Relaxed point defects in LuMgCu4 (F-43m)

Each is one defect in a periodic cell, named by the atoms that it adds and removes. Nearby atoms may have rearranged, and its site needn't be the most stable one. Unless it was free, the lattice is the bulk crystal's, which may come from another functional.

One Lu vacancy (Cu32Lu7Mg8), relaxed in r2SCAN:
47
Lattice="7.091 0 -7.091 -7.091 -7.091 0 0 7.091 -7.091" pbc="T T T"
Lu 3.545 3.545 -14.114
Mg 1.532 1.532 -12.649
Mg 5.559 5.559 -12.649
Cu 0.909 -0.909 -11.476
Cu -0.909 0.909 -11.476
Cu 4.419 2.672 -11.51
Cu 2.672 4.419 -11.51
Lu 3.545 0.068 -10.636
Lu 0.068 3.545 -10.636
Lu 7.023 3.545 -10.636
Lu 3.545 7.023 -10.636
Cu -0.885 -0.885 -9.766
Cu 0.885 0.885 -9.766
Cu 2.672 2.672 -9.763
Cu 4.419 4.419 -9.763
Mg 1.785 -1.785 -8.876
Mg -1.785 1.785 -8.876
Mg 5.559 1.532 -8.623
Mg 1.532 5.559 -8.623
Cu 0.909 -4.385 -8
Cu -0.885 -2.675 -7.976
Cu -2.675 -0.885 -7.976
Cu 4.385 -0.909 -8
Cu -4.385 0.909 -8
Cu 2.675 0.885 -7.976
Cu 0.885 2.675 -7.976
Cu -0.909 4.385 -8
Lu 3.545 3.545 -7.159
Lu 0 0 -7.091
Cu -0.909 -4.385 -6.182
Cu 0.885 -2.675 -6.206
Cu -4.385 -0.909 -6.182
Cu 2.675 -0.885 -6.206
Cu -2.675 0.885 -6.206
Cu 4.385 0.909 -6.182
Cu -0.885 2.675 -6.206
Cu 0.909 4.385 -6.182
Mg -1.785 -1.785 -5.306
Mg 1.785 1.785 -5.306
Cu -2.669 -4.422 -4.422
Cu -4.422 -2.669 -4.422
Cu 0.885 -0.885 -4.416
Cu -0.885 0.885 -4.416
Cu -4.422 -4.422 -2.669
Cu -2.669 -2.669 -2.669
Cu -0.909 -0.909 -2.706
Cu 0.909 0.909 -2.706

One Mg vacancy (Cu32Lu8Mg7), relaxed in r2SCAN:
47
Lattice="7.091 0 -7.091 -7.091 -7.091 0 0 7.091 -7.091" pbc="T T T"
Lu 0.089 0.089 -14.093
Lu 3.457 3.457 -14.093
Mg 5.318 5.318 -12.461
Cu 0.858 -0.918 -11.494
Cu -0.918 0.858 -11.494
Cu 4.464 2.688 -11.494
Cu 2.688 4.464 -11.494
Lu 3.457 0.089 -10.725
Lu 0.089 3.457 -10.725
Cu -0.882 -0.882 -9.754
Cu 4.428 4.428 -9.754
Cu 0.858 0.858 -9.718
Cu 2.688 2.688 -9.718
Mg 1.825 -1.773 -8.864
Mg 5.318 1.721 -8.864
Mg -1.773 1.825 -8.864
Mg 1.721 5.318 -8.864
Cu 0.858 -4.403 -8.009
Cu -0.882 -2.663 -7.973
Cu -2.663 -0.882 -7.973
Cu 4.431 -0.886 -7.977
Cu -4.403 0.858 -8.009
Cu 2.67 0.875 -7.978
Cu 0.875 2.67 -7.978
Cu -0.886 4.431 -7.977
Lu 0.001 0.001 -7.09
Lu 3.545 3.545 -7.09
Cu -0.918 -4.403 -6.233
Cu 0.858 -2.627 -6.233
Cu -4.403 -0.918 -6.233
Cu 2.67 -0.887 -6.216
Cu -2.627 0.858 -6.233
Cu 4.433 0.875 -6.216
Cu -0.887 2.67 -6.216
Cu 0.875 4.433 -6.216
Mg -1.773 -1.773 -5.266
Mg 1.773 1.773 -5.318
Cu -2.658 -4.421 -4.421
Cu -4.421 -2.658 -4.421
Cu 0.875 -0.887 -4.421
Cu -0.887 0.875 -4.421
Lu 3.545 0.001 -3.546
Lu 0.001 3.545 -3.546
Cu -4.421 -4.421 -2.658
Cu -2.66 -2.66 -2.66
Cu -0.886 -0.886 -2.66
Cu 0.875 0.875 -2.658

One Cu vacancy (Cu31Lu8Mg8), relaxed in r2SCAN:
47
Lattice="7.091 0 -7.091 -7.091 -7.091 0 0 7.091 -7.091" pbc="T T T"
Lu 0.005 0.005 -14.177
Mg 1.77 1.77 -12.412
Mg 5.319 5.319 -12.442
Cu 0.867 -0.887 -11.513
Cu -0.887 0.867 -11.513
Cu 4.418 2.682 -11.5
Cu 2.682 4.418 -11.5
Lu -0.004 -3.541 -10.632
Lu -3.541 -0.004 -10.632
Cu 0.884 0.884 -9.759
Cu 2.682 2.682 -9.764
Cu -0.877 -0.877 -9.736
Mg 1.776 -1.774 -8.864
Mg 5.319 1.74 -8.863
Mg -1.774 1.776 -8.864
Mg 1.74 5.319 -8.863
Cu 0.867 -4.422 -7.978
Cu -0.877 -2.645 -7.968
Cu -2.645 -0.877 -7.968
Cu 4.424 -0.884 -7.975
Cu -4.422 0.867 -7.978
Cu 2.676 0.889 -7.975
Cu 0.889 2.676 -7.975
Cu -0.884 4.424 -7.975
Lu -3.541 -3.541 -7.095
Lu 0.009 0.009 -7.082
Cu -0.887 -4.422 -6.224
Cu 0.884 -2.668 -6.207
Cu -4.422 -0.887 -6.224
Cu 2.676 -0.884 -6.202
Cu -2.668 0.884 -6.207
Cu 4.423 0.882 -6.209
Cu -0.884 2.676 -6.202
Cu 0.882 4.423 -6.209
Mg -1.774 -1.774 -5.315
Mg 1.778 1.778 -5.313
Cu -2.668 -4.427 -4.427
Cu -4.427 -2.668 -4.427
Cu 0.889 -0.884 -4.415
Cu -0.884 0.889 -4.415
Lu -0.001 -3.551 -3.551
Lu -3.551 -0.001 -3.551
Cu -4.427 -4.427 -2.668
Cu -2.667 -2.667 -2.667
Cu -0.884 -0.884 -2.667
Cu 0.882 0.882 -2.668
Lu -3.551 -3.551 -0.001
